Relaxed structures from a DFT study of a Si dangling bond (backed by two O and one Si) near the interface of SiO2 on Si(110)

They can include metastable forms and reference structures, such as a clean host or a free molecule. Learned potentials proposed many of the starting structures, and made any amorphous part.

A periodic cell (H5O73Si152, charge -1), relaxed in r2SCAN:
230
Lattice="10.8886 0 0 0 11.5491 0 -0.1241 0.8352 31.0585" pbc="T T T"
Si 1.52 4.101 0.522
Si 1.502 0.321 0.607
Si 7.927 2.16 0.622
Si 7.961 6.085 0.625
Si 2.866 6.05 0.675
Si 1.436 7.902 0.657
Si 2.725 9.872 0.698
Si 6.628 0.21 0.828
Si 2.907 2.205 0.76
Si 6.673 4.136 0.839
Si 8.071 9.928 0.799
Si 6.688 8.037 0.85
Si 9.502 2.201 2.429
Si 0.03 4.117 2.426
Si 9.518 6.042 2.439
Si 0.014 0.3 2.487
Si -0.005 7.96 2.535
Si 9.541 9.91 2.614
Si 4.069 6.042 2.693
Si 3.993 9.886 2.687
Si 5.346 0.252 2.759
Si 4.051 2.21 2.783
Si 5.402 4.121 2.775
Si 5.383 7.995 2.769
Si 8.184 2.197 4.448
Si 1.292 0.282 4.503
Si 1.285 4.128 4.469
Si 8.188 6.043 4.451
Si 1.295 7.965 4.516
Si 6.815 0.272 4.574
Si 2.636 2.207 4.613
Si 6.834 4.122 4.593
Si 2.653 6.045 4.552
Si 6.826 7.971 4.595
Si 2.636 9.898 4.575
Si 8.18 9.901 4.551
Si 9.496 2.196 6.418
Si 10.848 4.127 6.423
Si 9.493 6.051 6.424
Si 5.423 0.277 6.478
Si 10.854 0.275 6.453
Si 4.053 2.203 6.492
Si 5.431 4.123 6.487
Si 4.054 6.042 6.458
Si 5.423 7.969 6.489
Si 10.854 7.969 6.456
Si 4.052 9.898 6.468
Si 9.503 9.897 6.486
Si 1.339 0.273 8.379
Si 6.769 0.274 8.405
Si 2.697 2.201 8.408
Si 8.133 2.198 8.355
Si 1.332 4.124 8.357
Si 6.772 4.122 8.411
Si 2.702 6.046 8.386
Si 8.129 6.051 8.359
Si 1.34 7.97 8.372
Si 6.765 7.972 8.421
Si 2.704 9.896 8.404
Si 8.13 9.896 8.399
Si 4.049 2.198 10.334
Si 9.498 2.195 10.282
Si -0.032 4.126 10.285
Si 5.413 4.123 10.334
Si 4.052 6.048 10.319
Si 9.497 6.053 10.281
Si -0.017 7.97 10.297
Si 4.051 9.896 10.345
Si 9.505 9.891 10.31
Si -0.027 11.818 10.308
Si 5.411 11.822 10.33
Si 5.414 7.974 10.353
Si 2.675 2.196 12.244
Si 8.136 2.192 12.211
Si 1.323 4.13 12.22
Si 6.781 4.125 12.248
Si 2.691 6.053 12.237
Si 8.143 6.053 12.214
Si 1.325 7.975 12.237
Si 8.153 9.895 12.238
Si 1.323 11.813 12.248
Si 6.781 11.808 12.244
Si 6.779 7.981 12.28
Si 2.692 9.896 12.277
Si 4.068 2.181 14.138
Si 9.514 2.19 14.117
Si -0.035 4.125 14.146
Si 9.497 6.067 14.133
Si 5.407 4.115 14.167
Si 4.068 6.067 14.153
Si -0.012 7.976 14.176
Si 5.408 7.991 14.215
Si 4.024 9.899 14.239
Si 9.495 9.881 14.172
Si -0.03 11.81 14.182
Si 5.415 11.815 14.167
Si 1.449 4.112 15.982
Si 2.685 6.088 16.041
Si 8.089 6.059 16.017
Si 2.753 2.163 16.071
Si 8.207 2.196 16.055
Si 6.788 4.102 16.072
Si 8.091 9.893 16.068
Si 1.318 11.838 16.128
Si 6.785 11.84 16.082
Si 1.229 7.963 16.177
Si 6.705 7.985 16.19
Si 2.64 9.869 16.184
Si 9.519 5.989 17.849
Si 0.163 4.218 17.889
Si 4.106 2.182 18.01
Si 9.647 2.328 17.957
Si 5.435 4.116 18.018
Si 4.002 5.993 17.986
Si 9.437 9.909 17.97
Si 5.429 11.788 18.017
Si -0.062 11.791 18.066
Si 5.28 7.936 18.154
Si 10.754 7.958 18.157
Si 3.961 9.957 18.177
O 8.57 5.509 19.127
H 3.193 2.191 19.195
O 8.583 2.755 19.153
O 0.984 4.378 19.326
O 3.084 5.965 19.345
O 8.492 10.114 19.316
O 6.353 4.123 19.399
O 0.827 11.546 19.435
O 6.381 11.722 19.364
O 6.118 7.666 19.571
O 3.103 10.251 19.566
Si 7.941 4.14 19.712
Si 7.416 10.851 20.248
Si 1.884 5.375 20.254
Si 1.74 10.603 20.398
Si 0.073 7.915 20.602
O 1.051 6.576 20.904
O 1.074 9.235 20.898
Si 6.147 8.17 21.099
O 6.659 9.704 21.105
O 8.259 4.13 21.275
O 8.09 11.882 21.299
O 2.526 4.489 21.445
O 1.964 11.475 21.744
O 4.667 8.173 21.777
O 7.039 7.203 22.066
O 3.139 2.099 22.403
O 4.982 3.983 22.372
Si 3.383 3.695 22.52
Si 8.742 4.587 22.725
Si 7.718 0.817 22.794
O 6.634 2.005 22.81
O 9.231 6.133 22.818
Si 2.116 0.977 22.95
O 9.981 3.686 23.214
Si 8.165 7.282 23.242
Si 6.109 3.41 23.397
Si 4.484 8.311 23.376
O 8.459 8.88 23.437
O 0.741 1.679 23.451
O 9.065 1.237 23.563
O 7.399 4.361 23.628
O 7.031 11.155 23.583
O 3.256 9.276 23.74
H 0.442 9.566 23.864
Si 10.229 2.274 23.959
O 4.149 6.846 24.004
O 5.854 8.899 24.028
O 2.958 4.07 24.053
Si 7.255 9.696 24.193
O 2.705 11.753 24.252
O 0.832 9.878 24.685
Si 2.412 10.231 24.735
O 5.359 3.263 24.84
O 7.848 6.866 24.808
Si 3.911 3.799 25.342
Si 3.626 6.687 25.531
O 10.128 2.534 25.567
O 2.025 6.94 25.62
O 7.609 9.906 25.76
O 10.29 7.14 25.914
O 9.054 4.879 26.113
O 4.025 5.226 26.11
Si 8.81 6.48 26.053
O 3.26 2.681 26.298
O 2.867 10.019 26.281
H 6.702 12.248 26.275
O 4.378 7.839 26.37
Si 9.464 3.443 26.728
Si 0.818 7.046 26.684
Si 6.782 10.876 26.774
O 5.312 10.275 26.96
Si 4.073 9.272 27.056
O 8.134 2.793 27.406
O 8.121 7.035 27.408
O 1.367 1.306 27.571
Si 2.646 2.278 27.721
O 0.9 5.768 27.659
O 1.034 8.305 27.665
O 10.478 3.598 27.987
O 7.481 10.857 28.235
O 9.863 12.02 28.347
O 2.177 3.625 28.498
O 9.696 9.415 28.491
O 3.734 1.478 28.621
Si 0.801 4.474 28.59
O 3.853 8.9 28.622
O 7.373 4.95 28.708
Si 0.541 12.118 28.744
O 5.929 2.833 28.848
Si 7.452 3.351 28.765
Si 7.412 6.55 28.766
Si 0.373 9.173 28.832
O 5.902 7.138 28.858
O 1.119 10.612 28.914
Si 8.937 10.792 28.879
Si 4.755 7.994 29.622
Si 4.802 2.051 29.688
O 8.302 2.909 30.088
O 0.56 4.875 30.143
O 8.29 6.986 30.073
O 0.67 1.329 30.172
O 0.491 8.498 30.296
O 3.759 6.995 30.425
O 5.524 0.885 30.545
O 8.859 10.872 30.488
O 5.511 8.995 30.64
H 3.541 10.708 30.614
O 4.008 3.032 30.701
H 5.587 5.029 30.769

A periodic cell (H5O73Si152, net moment 1 μB), relaxed in r2SCAN:
230
Lattice="10.8886 0 0 0 11.5491 0 -0.1241 0.8352 31.0585" pbc="T T T"
Si 1.528 4.098 0.528
Si 1.507 0.319 0.605
Si 7.932 2.161 0.619
Si 7.966 6.083 0.632
Si 2.871 6.048 0.676
Si 1.442 7.9 0.668
Si 2.73 9.87 0.699
Si 6.635 0.21 0.828
Si 2.913 2.202 0.76
Si 6.677 4.135 0.84
Si 8.077 9.928 0.801
Si 6.695 8.037 0.854
Si 9.508 2.2 2.425
Si 0.035 4.115 2.427
Si 9.525 6.04 2.443
Si 0.019 0.299 2.485
Si 0 7.958 2.546
Si 9.548 9.909 2.615
Si 4.075 6.041 2.694
Si 3.998 9.885 2.687
Si 5.351 0.25 2.757
Si 4.056 2.207 2.783
Si 5.405 4.12 2.775
Si 5.387 7.994 2.77
Si 8.188 2.195 4.443
Si 1.297 0.281 4.5
Si 1.291 4.126 4.468
Si 8.192 6.041 4.45
Si 1.302 7.963 4.525
Si 6.821 0.27 4.571
Si 2.64 2.205 4.612
Si 6.839 4.12 4.591
Si 2.657 6.043 4.552
Si 6.832 7.97 4.594
Si 2.64 9.897 4.574
Si 8.185 9.899 4.55
Si 10.857 0.273 6.448
Si 9.501 2.194 6.412
Si 10.851 4.124 6.419
Si 9.498 6.048 6.422
Si 5.426 0.275 6.473
Si 4.059 2.201 6.488
Si 5.435 4.121 6.483
Si 4.06 6.041 6.455
Si 5.427 7.968 6.486
Si 10.857 7.967 6.464
Si 4.058 9.896 6.465
Si 9.508 9.896 6.485
Si 8.136 2.196 8.347
Si 1.344 0.27 8.372
Si 6.773 0.271 8.399
Si 2.701 2.198 8.402
Si 1.336 4.121 8.35
Si 6.777 4.12 8.406
Si 2.705 6.043 8.381
Si 8.132 6.049 8.354
Si 1.346 7.968 8.381
Si 6.77 7.97 8.417
Si 2.707 9.894 8.399
Si 8.133 9.894 8.396
Si 4.053 2.195 10.327
Si 9.502 2.192 10.27
Si -0.03 4.123 10.275
Si 5.416 4.12 10.327
Si 4.057 6.045 10.311
Si 9.5 6.05 10.274
Si -0.018 7.969 10.308
Si 5.417 7.971 10.347
Si 4.055 9.893 10.337
Si 9.507 9.89 10.308
Si -0.024 11.816 10.298
Si 5.414 11.819 10.321
Si 2.677 2.193 12.235
Si 8.139 2.189 12.196
Si 1.327 4.127 12.207
Si 6.784 4.121 12.239
Si 2.695 6.048 12.228
Si 8.142 6.049 12.203
Si 1.332 7.971 12.249
Si 8.154 9.891 12.234
Si 1.327 11.81 12.236
Si 6.784 11.806 12.232
Si 6.781 7.979 12.275
Si 2.695 9.894 12.268
Si 4.066 2.177 14.131
Si 9.516 2.186 14.099
Si -0.032 4.118 14.13
Si 4.077 6.062 14.137
Si 9.496 6.055 14.122
Si 5.416 11.814 14.15
Si 5.409 4.108 14.157
Si -0.024 7.97 14.183
Si 5.412 7.988 14.21
Si 4.032 9.898 14.224
Si 9.494 9.884 14.172
Si -0.027 11.809 14.167
Si 8.205 2.191 16.031
Si 1.45 4.101 15.965
Si 8.072 6.049 15.991
Si 2.707 6.062 16.032
Si 2.761 2.158 16.071
Si 6.783 4.089 16.064
Si 8.077 9.896 16.06
Si 1.315 11.84 16.113
Si 6.778 11.845 16.064
Si 1.286 7.961 16.154
Si 6.699 7.982 16.194
Si 2.66 9.889 16.177
Si 9.493 5.933 17.82
Si 9.626 2.321 17.935
Si 0.164 4.188 17.868
Si 4.109 2.176 18.014
Si 5.448 4.102 18.018
Si 4.023 5.977 17.97
Si 10.669 7.954 18.025
Si 9.409 9.953 17.971
Si 5.445 11.79 18.006
Si -0.059 11.812 18.052
Si 5.275 7.934 18.16
Si 3.977 9.967 18.166
O 8.574 2.752 19.136
O 8.567 5.508 19.126
H 3.205 2.185 19.204
O 0.98 4.337 19.311
O 3.089 5.927 19.325
O 6.417 11.709 19.335
O 6.353 4.122 19.407
O 8.517 10.081 19.359
O 0.841 11.595 19.418
O 6.083 7.668 19.593
O 3.112 10.274 19.553
Si 7.941 4.131 19.714
Si 1.902 5.316 20.223
Si 0.281 7.908 20.314
Si 7.419 10.846 20.26
Si 1.757 10.657 20.372
O 1.057 6.564 20.819
O 1.058 9.255 20.79
Si 6.095 8.185 21.119
O 6.643 9.708 21.109
O 8.294 4.12 21.267
O 8.087 11.889 21.298
O 2.499 4.485 21.459
O 1.955 11.466 21.745
O 4.612 8.219 21.785
O 6.968 7.205 22.091
O 3.129 2.089 22.387
O 4.963 3.991 22.361
Si 3.372 3.682 22.527
Si 8.743 4.614 22.717
Si 7.713 0.844 22.789
O 6.623 2.027 22.789
O 9.195 6.181 22.769
Si 2.096 0.981 22.951
O 9.986 3.742 23.24
Si 8.101 7.278 23.265
O 0.728 1.711 23.42
Si 6.1 3.43 23.386
Si 4.439 8.339 23.392
O 8.413 8.873 23.43
O 9.052 1.292 23.546
O 7.386 4.393 23.598
O 7.03 11.18 23.578
O 3.192 9.273 23.769
Si 10.227 2.308 23.959
O 4.13 6.862 24.003
O 5.814 8.939 24.024
O 2.947 4.056 24.056
Si 7.228 9.719 24.19
O 2.681 11.772 24.261
H 0.352 9.211 24.648
O 0.774 10.072 24.62
O 5.359 3.286 24.831
O 7.841 6.851 24.827
Si 2.374 10.26 24.762
Si 3.907 3.801 25.347
Si 3.617 6.699 25.536
O 10.137 2.543 25.567
O 2.013 6.962 25.628
O 7.595 9.914 25.752
O 10.298 7.169 25.909
O 9.087 4.891 26.123
O 4.007 5.234 26.105
Si 8.819 6.485 26.069
H 6.705 0.709 26.28
O 3.272 2.678 26.302
O 2.854 10.015 26.295
O 4.377 7.848 26.369
Si 9.471 3.442 26.737
Si 0.816 7.03 26.71
Si 6.778 10.886 26.779
O 5.304 10.289 26.955
Si 4.072 9.279 27.064
O 8.131 2.803 27.397
O 8.138 7.044 27.42
O 1.375 1.297 27.568
Si 2.653 2.268 27.724
O 0.886 5.739 27.652
O 1.028 8.289 27.687
O 10.479 3.576 28.002
O 7.482 10.854 28.234
O 9.866 12.017 28.343
O 2.182 3.615 28.499
O 9.695 9.413 28.492
O 3.741 1.469 28.622
Si 0.802 4.453 28.602
O 3.859 8.901 28.626
O 7.374 4.954 28.698
Si 0.544 12.114 28.743
O 5.928 2.834 28.842
Si 7.45 3.355 28.761
Si 7.417 6.553 28.774
O 5.908 7.145 28.855
Si 0.369 9.171 28.851
O 1.119 10.607 28.917
Si 8.938 10.793 28.881
Si 4.761 7.995 29.628
Si 4.808 2.047 29.688
O 8.301 2.913 30.082
O 0.566 4.871 30.147
O 8.296 6.983 30.08
O 0.675 1.328 30.169
O 0.481 8.5 30.314
O 3.764 6.994 30.425
O 5.534 0.884 30.543
O 8.862 10.874 30.489
O 5.516 8.995 30.644
H 3.546 10.705 30.614
O 4.013 3.028 30.7
H 5.592 5.031 30.769

A periodic cell (H5O73Si152, charge +1), relaxed in r2SCAN:
230
Lattice="10.8886 0 0 0 11.5491 0 -0.1241 0.8352 31.0585" pbc="T T T"
Si 1.529 4.098 0.54
Si 1.506 0.317 0.611
Si 7.93 2.16 0.627
Si 7.964 6.082 0.641
Si 2.871 6.048 0.683
Si 1.443 7.899 0.674
Si 2.729 9.87 0.702
Si 6.636 0.208 0.836
Si 2.911 2.2 0.769
Si 6.676 4.134 0.848
Si 8.077 9.926 0.809
Si 6.695 8.036 0.862
Si 9.509 2.2 2.43
Si 0.034 4.115 2.436
Si 9.526 6.04 2.449
Si 0.018 0.298 2.491
Si -0.001 7.958 2.551
Si 9.549 9.908 2.622
Si 4.077 6.041 2.699
Si 3.998 9.884 2.691
Si 5.351 0.248 2.764
Si 4.057 2.205 2.79
Si 5.404 4.118 2.781
Si 5.387 7.994 2.777
Si 8.188 2.194 4.445
Si 1.298 0.281 4.503
Si 1.293 4.125 4.473
Si 8.192 6.041 4.455
Si 1.303 7.963 4.529
Si 6.822 0.269 4.574
Si 2.64 2.204 4.617
Si 6.841 4.119 4.595
Si 2.657 6.042 4.556
Si 6.834 7.969 4.599
Si 2.64 9.896 4.577
Si 8.185 9.899 4.555
Si 9.503 2.194 6.413
Si 10.852 4.124 6.422
Si 9.5 6.048 6.425
Si 5.427 0.274 6.475
Si 10.858 0.273 6.451
Si 4.061 2.201 6.491
Si 5.436 4.12 6.485
Si 4.063 6.041 6.456
Si 5.428 7.968 6.489
Si 10.857 7.966 6.467
Si 4.06 9.896 6.465
Si 9.51 9.896 6.489
Si 8.138 2.196 8.345
Si 1.347 0.271 8.372
Si 6.776 0.271 8.398
Si 2.703 2.199 8.404
Si 1.34 4.121 8.35
Si 6.78 4.12 8.406
Si 2.707 6.043 8.38
Si 8.133 6.048 8.355
Si 1.35 7.968 8.381
Si 6.773 7.97 8.418
Si 2.708 9.894 8.398
Si 8.134 9.895 8.399
Si 4.056 2.196 10.327
Si 9.507 2.193 10.266
Si -0.026 4.123 10.274
Si 5.418 4.12 10.326
Si 4.062 6.046 10.307
Si 9.503 6.049 10.274
Si -0.017 7.97 10.305
Si 5.42 7.971 10.347
Si 4.06 9.893 10.334
Si 9.511 9.892 10.309
Si -0.02 11.818 10.297
Si 5.416 11.819 10.318
Si 2.683 2.194 12.237
Si 8.143 2.19 12.189
Si 1.331 4.127 12.204
Si 6.788 4.12 12.237
Si 2.699 6.047 12.222
Si 8.144 6.049 12.201
Si 1.341 7.972 12.24
Si 8.157 9.892 12.235
Si 1.331 11.812 12.234
Si 6.789 11.808 12.225
Si 6.786 7.979 12.274
Si 2.7 9.897 12.264
Si 4.072 2.178 14.133
Si 9.516 2.187 14.093
Si -0.027 4.114 14.127
Si 9.498 6.05 14.121
Si 4.088 6.063 14.124
Si 5.423 11.815 14.141
Si 5.416 4.108 14.155
Si -0.032 7.971 14.163
Si 5.421 7.989 14.212
Si 4.042 9.9 14.214
Si 9.496 9.891 14.175
Si -0.023 11.813 14.164
Si 8.198 2.193 16.018
Si 1.458 4.091 15.961
Si 2.724 6.043 16.023
Si 8.073 6.051 15.993
Si 2.78 2.156 16.081
Si 6.78 4.091 16.071
Si 1.337 7.964 16.092
Si 8.077 9.896 16.069
Si 1.32 11.849 16.108
Si 6.776 11.846 16.058
Si 6.698 7.982 16.207
Si 2.68 9.909 16.176
Si 9.495 5.887 17.82
Si 9.6 2.322 17.923
Si 0.174 4.153 17.862
Si 10.621 7.963 17.88
Si 4.123 2.173 18.033
Si 5.457 4.103 18.034
Si 4.029 5.973 17.962
Si 9.403 9.998 17.989
Si -0.05 11.843 18.044
Si 5.468 11.792 18.011
Si 5.275 7.931 18.174
Si 3.992 9.976 18.166
O 8.561 2.759 19.129
O 8.591 5.513 19.148
H 3.22 2.178 19.225
O 0.975 4.277 19.325
O 3.047 5.934 19.302
O 6.467 11.689 19.316
O 6.36 4.149 19.423
O 8.56 10.051 19.407
O 0.845 11.649 19.421
O 6.07 7.659 19.609
O 3.102 10.279 19.553
Si 7.947 4.135 19.733
Si 0.738 7.915 19.935
Si 1.905 5.255 20.208
Si 7.437 10.834 20.28
Si 1.766 10.72 20.361
O 1.028 6.569 20.73
O 1.029 9.265 20.705
Si 6.079 8.181 21.137
O 6.635 9.702 21.108
O 8.319 4.108 21.275
O 8.095 11.883 21.313
O 2.484 4.514 21.49
O 4.591 8.225 21.791
O 1.922 11.444 21.77
O 6.951 7.2 22.102
O 3.087 2.089 22.357
O 4.945 3.979 22.358
Si 3.359 3.673 22.546
Si 8.739 4.619 22.732
Si 7.705 0.846 22.802
O 6.615 2.03 22.778
O 9.182 6.19 22.757
Si 2.074 0.985 22.97
O 9.98 3.752 23.267
Si 8.086 7.276 23.282
O 0.707 1.711 23.427
Si 6.089 3.427 23.386
Si 4.425 8.344 23.407
O 8.398 8.872 23.428
O 9.036 1.303 23.562
O 7.368 4.402 23.588
O 7.016 11.179 23.578
O 3.181 9.286 23.772
Si 10.213 2.314 23.984
O 4.112 6.864 24.004
O 5.807 8.937 24.023
O 2.935 4.032 24.07
Si 7.218 9.721 24.198
O 2.679 11.778 24.263
O 0.768 10.095 24.619
O 5.351 3.278 24.828
O 7.839 6.845 24.837
H 0.313 9.27 24.803
Si 2.367 10.267 24.779
Si 3.904 3.793 25.364
Si 3.61 6.698 25.545
O 10.133 2.54 25.587
O 2.006 6.954 25.637
O 7.593 9.916 25.755
O 10.295 7.17 25.916
O 9.085 4.887 26.129
O 4.008 5.232 26.103
Si 8.819 6.482 26.085
H 6.711 0.71 26.29
O 3.274 2.671 26.318
O 2.848 10.015 26.305
O 4.372 7.852 26.365
Si 0.812 7.026 26.723
Si 9.466 3.442 26.758
Si 6.776 10.886 26.789
O 5.299 10.292 26.947
Si 4.072 9.28 27.073
O 8.123 2.801 27.405
O 8.135 7.044 27.43
O 1.369 1.296 27.575
Si 2.648 2.264 27.742
O 0.879 5.737 27.664
O 1.026 8.292 27.688
O 10.473 3.576 28.019
O 7.478 10.844 28.243
O 9.861 12.013 28.348
O 2.178 3.615 28.507
O 9.694 9.41 28.497
O 3.734 1.463 28.638
Si 0.798 4.452 28.618
O 3.861 8.901 28.632
O 7.37 4.953 28.703
O 5.92 2.834 28.847
Si 7.441 3.354 28.771
Si 7.413 6.551 28.785
Si 0.538 12.113 28.752
O 5.905 7.145 28.86
Si 0.367 9.169 28.859
O 1.116 10.606 28.923
Si 8.936 10.788 28.89
Si 4.76 7.993 29.637
Si 4.805 2.045 29.7
O 8.295 2.911 30.089
O 8.294 6.98 30.089
O 0.671 1.327 30.177
O 0.564 4.871 30.161
O 0.483 8.495 30.32
O 3.761 6.993 30.43
O 8.862 10.869 30.497
O 5.535 0.883 30.551
H 3.548 10.704 30.62
O 4.011 3.028 30.711
O 5.516 8.993 30.653
H 5.591 5.03 30.776

A periodic cell (H5O73Si152, charge +1), relaxed in r2SCAN:
230
Lattice="10.8886 0 0 0 11.5491 0 -0.1241 0.8352 31.0585" pbc="T T T"
Si 1.526 4.102 0.537
Si 1.506 0.321 0.609
Si 7.931 2.163 0.624
Si 7.962 6.083 0.639
Si 2.869 6.053 0.673
Si 1.441 7.904 0.67
Si 2.729 9.873 0.7
Si 6.639 0.211 0.839
Si 2.911 2.205 0.768
Si 6.674 4.135 0.846
Si 8.077 9.927 0.807
Si 6.694 8.038 0.858
Si 9.51 2.202 2.429
Si 0.035 4.117 2.436
Si 9.526 6.041 2.447
Si 0.019 0.3 2.489
Si -0.001 7.959 2.547
Si 9.55 9.91 2.618
Si 4.075 6.042 2.691
Si 3.999 9.886 2.688
Si 5.351 0.251 2.766
Si 4.056 2.207 2.79
Si 5.403 4.119 2.779
Si 5.386 7.994 2.773
Si 8.19 2.195 4.444
Si 1.299 0.281 4.501
Si 1.294 4.126 4.475
Si 8.193 6.04 4.452
Si 1.305 7.963 4.523
Si 6.824 0.27 4.576
Si 2.64 2.204 4.617
Si 6.841 4.12 4.591
Si 2.659 6.043 4.551
Si 6.834 7.969 4.595
Si 2.642 9.897 4.574
Si 8.185 9.899 4.551
Si 10.858 0.271 6.446
Si 9.504 2.193 6.413
Si 10.853 4.123 6.425
Si 9.502 6.047 6.422
Si 5.43 0.274 6.478
Si 4.063 2.2 6.49
Si 5.438 4.119 6.481
Si 4.064 6.039 6.452
Si 5.43 7.966 6.486
Si 10.858 7.966 6.458
Si 4.063 9.896 6.462
Si 9.51 9.894 6.485
Si 8.141 2.194 8.348
Si 1.35 0.268 8.365
Si 6.778 0.271 8.404
Si 2.703 2.196 8.402
Si 1.34 4.119 8.355
Si 6.783 4.118 8.401
Si 2.708 6.04 8.376
Si 8.137 6.045 8.354
Si 1.351 7.966 8.369
Si 6.776 7.966 8.416
Si 2.711 9.892 8.393
Si 8.135 9.893 8.396
Si 4.056 2.194 10.325
Si 9.511 2.189 10.27
Si -0.022 4.12 10.284
Si 5.419 4.115 10.316
Si 4.06 6.039 10.307
Si 9.507 6.046 10.273
Si -0.013 7.967 10.29
Si 5.421 7.965 10.345
Si 4.066 9.889 10.327
Si 9.515 9.89 10.304
Si -0.015 11.815 10.29
Si 5.417 11.819 10.327
Si 2.69 2.193 12.241
Si 8.146 2.184 12.194
Si 1.326 4.118 12.226
Si 6.79 4.114 12.223
Si 2.701 6.039 12.227
Si 8.143 6.041 12.197
Si 1.343 7.969 12.219
Si 8.154 9.892 12.226
Si 1.344 11.807 12.221
Si 6.789 11.807 12.239
Si 6.79 7.976 12.269
Si 2.706 9.89 12.253
Si 4.083 2.183 14.137
Si 9.513 2.155 14.106
Si 9.495 6.046 14.116
Si 4.101 6.06 14.126
Si -0.043 7.965 14.121
Si -0.015 11.798 14.14
Si -0.04 4.101 14.156
Si 5.438 4.108 14.15
Si 5.431 7.989 14.21
Si 4.053 9.899 14.201
Si 9.487 9.89 14.165
Si 5.429 11.816 14.168
Si 1.457 4.104 15.988
Si 6.866 4.071 16.024
Si 2.722 6.052 16.012
Si 8.113 6.073 16.015
Si 1.291 7.949 16.047
Si 8.215 2.148 16.055
Si 2.773 2.161 16.073
Si 2.64 9.876 16.121
Si 8.091 9.911 16.081
Si 1.323 11.849 16.083
Si 6.707 11.805 16.147
Si 6.719 7.992 16.2
Si 9.659 2.397 17.94
Si 5.543 4.021 17.94
Si 0.21 4.275 17.916
Si 4.124 5.867 17.88
Si 9.528 5.986 17.863
Si 10.731 8.034 17.927
Si 4.094 2.17 18.034
Si 9.439 10.03 17.986
Si -0.034 11.906 18.018
Si 5.293 11.698 18.121
Si 5.293 7.854 18.158
Si 3.838 9.766 18.159
H 3.192 2.325 19.216
O 8.615 2.791 19.153
O 8.601 5.554 19.161
O 3.375 5.621 19.323
O 6.387 4.134 19.361
O 0.968 4.564 19.381
O 8.522 10.116 19.353
O 6.316 11.616 19.399
O 0.949 11.784 19.372
O 2.556 9.617 19.505
O 6.068 7.639 19.606
Si 7.962 4.166 19.724
Si 1.185 8.301 19.799
Si 2.069 5.413 20.215
Si 7.407 10.819 20.287
Si 1.519 10.731 20.43
O 1.583 6.953 20.568
O 0.571 9.45 20.792
Si 6.095 8.145 21.141
O 6.689 9.648 21.131
O 8.27 4.137 21.279
O 8.053 11.899 21.296
O 2.43 4.664 21.581
O 2.01 11.471 21.735
O 4.6 8.222 21.782
O 6.948 7.161 22.116
O 3.023 2.178 22.329
O 4.916 4.021 22.381
Si 3.32 3.756 22.569
Si 8.726 4.615 22.735
Si 7.663 0.853 22.79
O 6.571 2.037 22.771
O 9.189 6.178 22.778
Si 2.081 1.026 22.956
O 9.966 3.729 23.241
Si 8.092 7.269 23.286
O 0.67 1.662 23.405
Si 6.066 3.44 23.389
Si 4.425 8.345 23.399
O 8.392 8.868 23.423
O 8.995 1.3 23.556
O 7.362 4.39 23.603
O 6.985 11.174 23.557
O 3.19 9.309 23.747
Si 10.187 2.296 23.97
O 4.096 6.871 24
O 5.806 8.927 24.022
O 2.915 4.051 24.111
Si 7.213 9.72 24.185
O 2.716 11.815 24.231
O 0.789 10.152 24.581
H 0.334 9.317 24.708
O 5.34 3.283 24.836
O 7.837 6.847 24.843
Si 2.389 10.303 24.753
Si 3.904 3.807 25.387
Si 3.609 6.708 25.546
O 10.123 2.532 25.573
O 2.005 6.955 25.64
O 7.596 9.93 25.739
O 10.294 7.17 25.919
O 9.088 4.886 26.121
O 4.023 5.251 26.117
Si 8.82 6.481 26.085
H 6.725 0.726 26.279
O 3.282 2.683 26.342
O 2.856 10.043 26.281
O 4.37 7.873 26.353
Si 9.465 3.44 26.748
Si 0.81 7.032 26.726
Si 6.783 10.901 26.774
O 5.302 10.313 26.928
Si 4.075 9.302 27.058
O 8.124 2.803 27.402
O 8.137 7.04 27.431
O 1.367 1.305 27.578
O 0.877 5.748 27.674
O 1.03 8.303 27.683
Si 2.646 2.271 27.758
O 10.477 3.577 28.005
O 7.479 10.849 28.23
O 9.859 12.019 28.346
O 2.174 3.622 28.522
O 9.694 9.415 28.493
Si 0.791 4.457 28.62
O 3.868 8.922 28.618
O 3.726 1.463 28.654
O 7.357 4.952 28.699
O 5.92 2.825 28.845
Si 7.439 3.354 28.768
Si 7.407 6.551 28.782
Si 0.535 12.119 28.752
O 5.902 7.152 28.852
Si 0.367 9.176 28.855
O 1.116 10.613 28.921
Si 8.934 10.792 28.884
Si 4.758 8.006 29.625
Si 4.806 2.045 29.706
O 8.295 2.916 30.086
O 8.289 6.978 30.087
O 0.666 1.331 30.178
O 0.548 4.87 30.165
O 0.481 8.501 30.315
O 3.752 7.009 30.415
O 8.856 10.872 30.491
O 5.535 0.882 30.558
O 5.516 8.998 30.647
H 3.547 10.706 30.617
O 4.019 3.034 30.716
H 5.59 5.036 30.774
